Relaxed structures: Fm-3m NaCl(100) on P4/nmm PrOCl(001)

1 cell of NaCl(100) on 1 of PrOCl(001), with [01-1] along [100]; the film is strained by +3.6% and +3.6% in the plane and −1.3% along its normal. The learned potential PET-MAD placed the film on the substrate, for up to three pairs of terminations. DFT then relaxed up to 6 Å on each side of the interface, with the rest of the substrate held and the rest of the film rigid, and the same atoms of each slab alone.

The interface (13 Cl, 7 Na, 6 O and 6 Pr atoms), relaxed in r2SCAN+rVV10:
32
Lattice="4.0679 0 0 0 4.0679 0 0 0 51.2" pbc="T T F"
Cl 2.034 0.002 6.635
Pr 0.004 2.033 8.058
O 0.006 0.001 9.288
O 2.038 2.034 9.285
Pr 2.035 0.001 10.509
Cl 0 2.034 11.882
Cl 2.034 0 13.63
Pr 0 2.034 14.959
O 0 0 16.158
O 2.034 2.034 16.158
Pr 2.034 0 17.357
Cl 0 2.034 18.686
Cl 2.034 0 20.434
Pr 0 2.033 21.777
O 2.034 2.033 22.976
O 0 4.067 22.976
Pr 2.034 4.067 24.188
Cl 0 2.033 25.479
Cl 2.033 0 27.929
Na 4.065 2.033 28.12
Na 2.033 0 30.754
Cl 4.067 2.034 30.8
Cl 2.034 0.001 33.537
Na 0 2.035 33.537
Na 2.034 0.001 36.277
Cl 0 2.035 36.277
Cl 2.034 0.001 39.017
Na 0 2.035 39.017
Cl 4.067 2.033 41.749
Na 2.046 0.006 41.781
Na 0.003 2.034 44.453
Cl 2.035 4.065 44.553

The strained slab of Fm-3m NaCl(100) alone (7 Cl and 7 Na atoms), relaxed in r2SCAN+rVV10:
14
Lattice="4.0679 0 0 0 4.0679 0 0 0 30.24" pbc="T T F"
Cl 2.036 0.002 6.844
Na 0.003 2.036 6.943
Na 2.036 0.003 9.619
Cl 0.001 2.037 9.649
Cl 2.035 0.005 12.38
Na 0.001 2.039 12.38
Na 2.035 0.005 15.121
Cl 0.001 2.039 15.121
Cl 2.035 0.005 17.861
Na 0.001 2.039 17.861
Na 2.048 0.01 20.624
Cl 0 2.037 20.593
Na 0.005 2.038 23.296
Cl 2.037 0.001 23.396
